Relaxed structures from a DFT study of a Si dangling bond (backed by three C) near the interface of Al2O3 on 4H-SiC(0001)

They can include metastable forms and reference structures, such as a clean host or a free molecule. Learned potentials proposed many of the starting structures, and made any amorphous part.

A reaction's end (Al50C75H5O82Si75, net moment 1 μB), relaxed in HSE06:
287
Lattice="11.0974 0 0 -0.4268 11.0892 0 0.2194 0.2714 24.2736" pbc="T T T"
C 8.165 0.792 0.126
C 10.313 3.078 0.227
C 7.301 3.741 0.218
C 4.27 4.434 0.182
C 6.473 6.651 0.228
C 0.424 8.204 0.208
C 5.574 9.622 0.187
C 0.044 0.086 0.289
C 5.162 1.514 0.32
C 3.418 7.512 0.281
C 8.666 8.908 0.256
C 2.576 10.475 0.274
C 2.203 2.333 0.372
C 1.278 5.232 0.369
C 9.449 5.975 0.429
Si 6.472 0.261 0.808
Si 8.595 2.516 0.796
Si 5.595 3.266 0.849
Si 4.727 6.187 0.772
Si 6.882 8.396 0.797
Si 0.447 1.836 0.885
Si 7.72 5.445 0.907
Si 1.69 7.012 0.87
Si 3.908 9.207 0.907
Si 0.862 9.895 0.886
Si 8.989 10.677 0.859
Si 3.478 1.069 0.987
Si 2.623 4.052 1.003
Si 9.902 7.697 0.991
Si 10.695 4.737 1.058
C 6.459 0.296 2.725
C 8.59 2.52 2.726
C 4.725 6.224 2.707
C 6.896 8.437 2.714
C 3.462 1.058 2.829
C 0.481 1.802 2.779
C 5.592 3.268 2.752
C 2.606 4.024 2.848
C 7.722 5.47 2.791
C 1.739 6.967 2.775
C 9.871 7.706 2.844
C 3.879 9.206 2.779
C 0.904 9.924 2.777
C 9.013 10.667 2.756
C 10.708 4.741 2.886
Si 1.745 0.557 3.419
Si 9.859 1.302 3.394
Si 6.883 2.028 3.364
Si 3.902 2.789 3.435
Si 8.986 4.233 3.432
Si 6.007 4.996 3.387
Si 3.036 5.76 3.414
Si 8.15 7.203 3.407
Si 5.175 7.948 3.356
Si 2.176 8.691 3.411
Si 10.289 9.441 3.418
Si 7.307 10.162 3.376
Si 4.334 10.912 3.413
Si 0.9 3.51 3.461
Si 0.05 6.479 3.462
C 1.752 0.558 5.306
C 9.862 1.304 5.294
C 6.876 2.034 5.271
C 3.893 2.782 5.317
C 0.903 3.512 5.335
C 9 4.247 5.316
C 6.012 5 5.283
C 3.035 5.746 5.304
C 0.049 6.475 5.335
C 8.15 7.213 5.297
C 5.169 7.953 5.264
C 2.181 8.69 5.303
C 10.291 9.441 5.304
C 7.303 10.167 5.274
C 4.32 10.912 5.297
Si 6.454 0.31 5.91
Si 3.462 1.052 5.925
Si 0.473 1.786 5.937
Si 8.572 2.526 5.925
Si 5.607 3.274 5.914
Si 2.611 4.017 5.935
Si 10.712 4.746 5.945
Si 7.721 5.488 5.919
Si 4.742 6.235 5.916
Si 1.756 6.967 5.943
Si 9.858 7.713 5.927
Si 6.871 8.448 5.91
Si 3.893 9.185 5.916
Si 0.902 9.921 5.93
Si 9.005 10.668 5.917
C 6.445 0.31 7.794
C 3.461 1.054 7.808
C 0.478 1.785 7.819
C 8.569 2.53 7.814
C 5.611 3.279 7.799
C 2.61 4.015 7.818
C 10.714 4.747 7.827
C 7.731 5.494 7.799
C 4.743 6.235 7.802
C 1.754 6.958 7.824
C 9.859 7.717 7.804
C 6.867 8.453 7.794
C 3.89 9.191 7.807
C 0.906 9.913 7.813
C 9.005 10.669 7.802
Si 8.14 0.801 8.435
Si 5.175 1.553 8.42
Si 2.191 2.289 8.445
Si 10.281 3.012 8.433
Si 4.324 4.503 8.426
Si 9.433 5.997 8.441
Si 6.457 6.726 8.431
Si 3.46 7.468 8.439
Si 0.47 8.187 8.449
Si 8.571 8.942 8.435
Si 2.607 10.421 8.449
Si 10.722 11.141 8.433
Si 7.307 3.788 8.455
Si 1.326 5.235 8.464
Si 5.596 9.679 8.45
C 8.122 0.798 10.329
C 5.173 1.564 10.292
C 10.271 2.998 10.31
C 4.324 4.489 10.316
C 9.447 6.013 10.314
C 6.467 6.729 10.305
C 3.445 7.477 10.329
C 0.475 8.172 10.342
C 8.566 8.95 10.317
C 10.729 11.125 10.316
C 2.197 2.295 10.354
C 7.314 3.81 10.377
C 1.323 5.219 10.377
C 5.59 9.679 10.357
C 2.604 10.433 10.354
Si 3.483 1.072 10.943
Si 0.474 1.773 10.893
Si 8.558 2.518 10.894
Si 5.611 3.276 10.933
Si 10.675 4.737 10.943
Si 4.753 6.237 10.874
Si 8.999 10.668 10.902
Si 6.41 0.319 10.97
Si 2.628 4.019 10.954
Si 7.767 5.565 11.018
Si 1.757 6.941 10.966
Si 9.85 7.732 10.952
Si 6.865 8.436 10.987
Si 3.885 9.191 10.957
Si 0.904 9.885 10.956
H 0.5 1.727 12.367
O 10.509 4.664 12.521
O 9.08 10.735 12.536
O 6.212 0.416 12.609
O 3.623 1.148 12.618
O 8.45 2.441 12.559
O 5.59 3.186 12.611
O 2.81 4.027 12.631
O 7.909 5.765 12.647
O 1.863 6.91 12.62
O 9.734 7.903 12.608
O 6.877 8.292 12.596
O 3.823 9.301 12.602
O 0.877 9.671 12.601
H 5.786 5.699 13.487
H 5.312 7.143 13.478
Al 8.125 7.451 13.543
Al 4.275 10.866 13.489
Al 3.969 2.829 13.577
Al 6.901 2.297 13.707
Al 9.372 4.022 13.682
Al 1.952 8.461 13.705
Al 10.168 9.433 13.688
Al 9.579 1.017 13.758
O 5.071 6.264 13.805
Al 2.678 5.418 13.959
O 10.358 2.577 14.136
O 10.499 11.104 14.405
O 7.97 1.007 14.602
O 5.105 1.823 14.609
O 7.727 3.752 14.565
O 8.68 8.933 14.605
O 2.702 10.124 14.594
O 3.881 4.23 14.802
O 2.796 7.092 14.768
O 0.437 8.73 14.784
O 2.052 1.684 14.854
O 1.29 4.556 14.944
Al 1.108 11.063 14.874
Al 0.733 2.812 15.057
O 9.788 5.139 15.076
O 5.171 10.394 15.122
O 7.707 6.811 15.234
Al 7.985 5.115 15.717
Al 6.68 11.157 15.77
Al 0.169 5.474 15.973
Al 3.815 9.594 16.049
Al 8.162 8.384 16.217
Al 4.736 1.369 16.265
Al 4.44 4.368 16.452
Al 2.822 7.157 16.517
O 10.98 2.383 16.633
Al 0.37 8.61 16.611
O 0.595 10.682 16.615
O 0.959 6.88 16.67
O 6.229 4.354 16.762
O 4.511 7.994 16.84
O 2.296 8.879 16.849
O 6.402 1.369 16.88
O 7.369 10.008 16.901
O 3.48 11.098 17.015
O 4.067 2.751 17.178
O 9.705 8.471 17.153
O 8.881 5.056 17.329
O 3.25 5.522 17.279
Al 0.245 0.942 17.572
O 0.353 4.686 17.633
Al 6.854 2.93 17.695
Al 10.043 3.56 17.742
O 7.287 7.443 17.705
Al 1.928 10.434 17.852
O 8.538 2.61 18.076
Al 5.627 7.775 18.203
O 1.856 1.085 18.386
Al 1.871 5.163 18.421
Al 8.632 6.471 18.361
O 9.668 11.219 18.546
Al 3.277 2.104 18.612
O 0.577 9.067 18.629
Al 7.123 10.307 18.681
O 5.548 9.472 18.895
Al 9.895 9.072 18.976
O 10.634 2.609 19.232
O 2.37 3.549 19.219
O 2.702 9.981 19.345
Al 9.152 1.45 19.395
O 6.169 3.451 19.364
O 9.809 7.239 19.418
O 7.373 0.808 19.544
O 4.602 1.172 19.497
O 5.357 6.454 19.517
O 8.191 9.307 19.617
O 1.69 6.429 19.688
Al 4.309 10.452 19.682
O 8.126 5.514 19.771
Al 1.776 8.42 19.843
Al 6.472 5.11 19.949
Al 1 2.84 20.128
Al 5.919 2.045 20.461
O 3.369 8.118 20.622
Al 9.423 6.295 20.925
O 10.204 9.695 20.971
O 1.513 1.37 21.055
Al 4.424 6.884 21.061
O 9.612 1.153 21.201
O 0.667 4.182 21.201
Al 1.5 5.813 21.432
Al 8.511 9.188 21.415
O 4.505 10.314 21.446
Al 11.149 0.261 21.5
O 1.365 9.094 21.526
O 4.416 2.555 21.612
O 3.418 5.468 21.61
O 11.017 6.847 21.734
O 8.275 7.401 21.715
O 7.202 2.337 21.795
O 6.44 5.143 21.786
O 5.722 7.87 21.859
O 9.239 4.7 22.021
O 7.259 10.357 21.973
Al 2.981 1.444 22.138
Al 3.022 9.326 22.051
Al 8.255 0.939 22.384
Al 7.653 3.957 22.525
Al -0.017 8.532 22.529
Al 5.745 9.588 22.497
Al 3.939 4.065 22.625
Al 6.881 6.782 22.574
Al 10.831 4.225 22.746
O 2.754 10.964 23.048
O 3.528 8.057 23.145
O 9.35 9.144 23.133
O 0.375 0.345 23.151
O 2.606 2.818 23.191
O 1.22 5.268 23.23
H 5.356 1.781 23.5
H 9.719 6.295 23.615

A reaction's end (Al50C75H5O82Si75, net moment 1 μB), relaxed in HSE06:
287
Lattice="11.0974 0 0 -0.4268 11.0892 0 0.2194 0.2714 24.2736" pbc="T T T"
C 8.164 0.788 0.125
C 10.312 3.073 0.226
C 7.3 3.737 0.219
C 4.269 4.429 0.184
C 6.472 6.646 0.23
C 0.422 8.199 0.209
C 5.573 9.618 0.187
C 0.043 0.081 0.29
C 5.161 1.509 0.322
C 3.416 7.507 0.28
C 8.665 8.903 0.255
C 2.575 10.47 0.274
C 2.202 2.328 0.373
C 1.276 5.226 0.369
C 9.446 5.969 0.432
Si 6.472 0.256 0.809
Si 8.593 2.511 0.797
Si 4.725 6.182 0.772
Si 6.881 8.392 0.798
Si 0.446 1.831 0.885
Si 5.594 3.261 0.851
Si 7.717 5.439 0.91
Si 1.689 7.006 0.869
Si 3.907 9.201 0.906
Si 0.86 9.89 0.886
Si 8.986 10.672 0.859
Si 3.476 1.063 0.988
Si 2.621 4.046 1.005
Si 9.9 7.691 0.991
Si 10.692 4.731 1.057
C 6.455 0.288 2.728
C 8.586 2.513 2.729
C 4.721 6.217 2.71
C 6.892 8.43 2.717
C 3.458 1.05 2.831
C 0.477 1.795 2.779
C 5.589 3.261 2.755
C 7.718 5.463 2.794
C 1.735 6.959 2.776
C 9.867 7.698 2.846
C 3.876 9.197 2.78
C 0.9 9.917 2.777
C 9.008 10.659 2.757
C 2.603 4.017 2.85
C 10.703 4.733 2.888
Si 1.741 0.55 3.418
Si 9.854 1.294 3.395
Si 6.878 2.02 3.368
Si 3.898 2.782 3.437
Si 8.982 4.226 3.436
Si 6.003 4.988 3.391
Si 3.032 5.752 3.417
Si 8.145 7.196 3.41
Si 5.171 7.94 3.36
Si 2.172 8.683 3.411
Si 10.285 9.433 3.418
Si 7.302 10.153 3.379
Si 4.33 10.903 3.414
Si 0.896 3.503 3.462
Si 0.046 6.471 3.462
C 1.745 0.549 5.306
C 9.855 1.294 5.295
C 6.868 2.023 5.276
C 3.888 2.772 5.319
C 0.897 3.503 5.337
C 8.992 4.239 5.322
C 6.005 4.99 5.289
C 3.03 5.736 5.309
C 0.043 6.466 5.337
C 8.143 7.203 5.301
C 5.163 7.941 5.27
C 2.175 8.68 5.303
C 10.284 9.432 5.305
C 7.296 10.154 5.28
C 4.314 10.9 5.3
Si 6.447 0.298 5.913
Si 3.456 1.041 5.924
Si 0.466 1.776 5.936
Si 8.566 2.515 5.928
Si 5.599 3.264 5.921
Si 2.607 4.006 5.939
Si 10.706 4.736 5.946
Si 7.713 5.48 5.927
Si 4.737 6.224 5.925
Si 1.75 6.958 5.944
Si 9.851 7.704 5.927
Si 6.864 8.433 5.919
Si 3.885 9.173 5.919
Si 0.896 9.911 5.929
Si 8.998 10.657 5.918
C 6.436 0.294 7.798
C 3.455 1.042 7.805
C 0.469 1.773 7.817
C 8.56 2.517 7.816
C 5.601 3.268 7.809
C 2.605 4.001 7.824
C 10.706 4.735 7.827
C 7.72 5.487 7.811
C 4.734 6.222 7.814
C 1.746 6.948 7.827
C 9.851 7.706 7.804
C 6.857 8.432 7.81
C 3.878 9.174 7.813
C 0.898 9.903 7.811
C 8.994 10.657 7.803
Si 8.13 0.788 8.439
Si 5.167 1.538 8.422
Si 2.182 2.272 8.443
Si 10.273 3 8.434
Si 4.315 4.493 8.441
Si 9.426 5.986 8.444
Si 3.45 7.452 8.449
Si 0.461 8.177 8.447
Si 8.563 8.93 8.439
Si 2.599 10.412 8.447
Si 10.711 11.129 8.43
Si 7.303 3.776 8.46
Si 1.319 5.223 8.464
Si 6.44 6.707 8.462
Si 5.585 9.662 8.456
C 8.108 0.782 10.334
C 5.167 1.55 10.292
C 2.187 2.272 10.348
C 10.262 2.985 10.311
C 4.315 4.486 10.339
C 9.44 6.004 10.313
C 3.438 7.446 10.342
C 0.466 8.165 10.336
C 8.554 8.936 10.319
C 2.597 10.423 10.35
C 10.715 11.113 10.31
C 7.314 3.798 10.376
C 1.318 5.204 10.372
C 6.429 6.697 10.358
C 5.574 9.655 10.36
Si 0.463 1.758 10.892
Si 8.549 2.503 10.899
Si 5.616 3.262 10.926
Si 2.613 3.989 10.95
Si 10.672 4.726 10.937
Si 4.718 6.211 10.932
Si 3.863 9.17 10.948
Si 0.894 9.881 10.946
Si 8.987 10.656 10.906
Si 6.394 0.294 10.975
Si 3.481 1.062 10.953
Si 7.771 5.545 11.04
Si 1.733 6.928 10.968
Si 9.844 7.723 10.954
Si 6.856 8.42 10.994
H 0.491 1.709 12.365
O 10.546 4.663 12.515
O 9.076 10.737 12.538
O 6.178 0.338 12.604
O 3.633 1.147 12.627
O 8.447 2.437 12.562
O 5.619 3.17 12.593
O 2.784 3.976 12.621
O 4.535 6.125 12.608
O 1.809 6.907 12.626
O 9.74 7.906 12.606
O 6.884 8.266 12.599
O 3.757 9.263 12.601
O 0.877 9.685 12.588
O 7.978 5.737 12.66
H 5.008 6.819 13.093
Al 8.132 7.431 13.547
Al 4.245 10.841 13.474
Al 4.021 2.89 13.561
Al 9.579 1.043 13.749
Al 6.915 2.358 13.748
Al 9.385 4.07 13.677
Al 1.998 8.496 13.672
Al 10.174 9.442 13.683
Al 2.729 5.477 13.841
O 10.361 2.605 14.129
O 10.491 11.118 14.403
H 5.45 7.895 14.521
O 7.97 1.027 14.6
O 5.147 1.929 14.629
O 7.76 3.769 14.583
O 8.699 8.914 14.607
O 2.718 10.151 14.591
O 3.973 4.37 14.736
O 2.909 7.125 14.721
O 0.474 8.77 14.77
O 2.054 1.683 14.869
O 1.333 4.569 14.914
Al 1.101 11.067 14.875
Al 0.751 2.831 15.037
O 9.803 5.186 15.067
O 5.151 10.474 15.141
O 7.672 6.814 15.236
Al 7.99 5.13 15.723
Al 6.69 11.187 15.777
Al 0.209 5.483 15.935
Al 3.819 9.62 16.061
Al 4.75 1.374 16.246
Al 8.166 8.391 16.218
Al 4.453 4.385 16.422
Al 2.845 7.167 16.48
O 10.99 2.404 16.622
O 0.992 6.898 16.611
Al 0.385 8.623 16.595
O 0.595 10.689 16.618
O 6.239 4.372 16.761
O 2.309 8.892 16.84
O 6.41 1.385 16.892
O 4.524 8.015 16.852
O 7.374 10.019 16.894
O 3.477 11.123 17.027
O 4.061 2.768 17.14
O 9.718 8.473 17.147
O 8.888 5.065 17.325
O 3.265 5.537 17.261
Al 0.248 0.961 17.562
O 0.37 4.712 17.611
Al 6.865 2.949 17.695
Al 10.059 3.579 17.729
O 7.298 7.454 17.71
Al 1.926 10.444 17.857
O 8.55 2.628 18.073
Al 5.638 7.789 18.215
O 1.855 1.099 18.387
Al 1.891 5.17 18.407
Al 8.642 6.477 18.36
O 9.671 11.235 18.538
Al 3.287 2.112 18.581
O 0.588 9.068 18.625
Al 7.136 10.323 18.68
O 5.561 9.489 18.9
Al 9.906 9.073 18.97
O 10.647 2.625 19.222
O 2.385 3.556 19.205
O 2.707 9.989 19.346
Al 9.163 1.469 19.39
O 6.176 3.462 19.363
O 9.818 7.244 19.418
O 7.384 0.823 19.544
O 4.609 1.186 19.488
O 5.368 6.464 19.522
O 8.203 9.316 19.612
O 1.7 6.431 19.682
Al 4.314 10.466 19.679
O 8.135 5.518 19.77
Al 1.787 8.42 19.838
Al 6.48 5.119 19.95
Al 1.018 2.84 20.116
Al 5.925 2.054 20.456
O 3.381 8.124 20.616
Al 9.429 6.296 20.924
O 10.212 9.7 20.973
O 1.518 1.371 21.055
Al 4.429 6.888 21.066
O 9.619 1.165 21.198
O 0.679 4.178 21.198
Al 1.504 5.811 21.427
Al 8.518 9.192 21.411
O 4.508 10.322 21.445
Al 11.153 0.268 21.499
O 1.372 9.085 21.524
O 4.42 2.556 21.613
O 3.423 5.47 21.611
O 11.021 6.844 21.733
O 8.278 7.404 21.711
O 7.205 2.341 21.794
O 6.448 5.148 21.786
O 5.726 7.875 21.864
O 9.245 4.699 22.021
Al 3.027 9.325 22.048
O 7.265 10.362 21.969
Al 2.988 1.442 22.136
Al 8.26 0.945 22.38
Al 7.657 3.959 22.526
Al -0.013 8.531 22.527
Al 5.751 9.595 22.495
Al 3.938 4.064 22.626
Al 6.887 6.786 22.575
Al 10.838 4.217 22.741
O 2.754 10.961 23.048
O 3.527 8.052 23.143
O 9.35 9.14 23.133
O 0.372 0.339 23.152
O 2.609 2.813 23.193
O 1.222 5.263 23.229
H 5.356 1.776 23.503
H 9.716 6.287 23.617
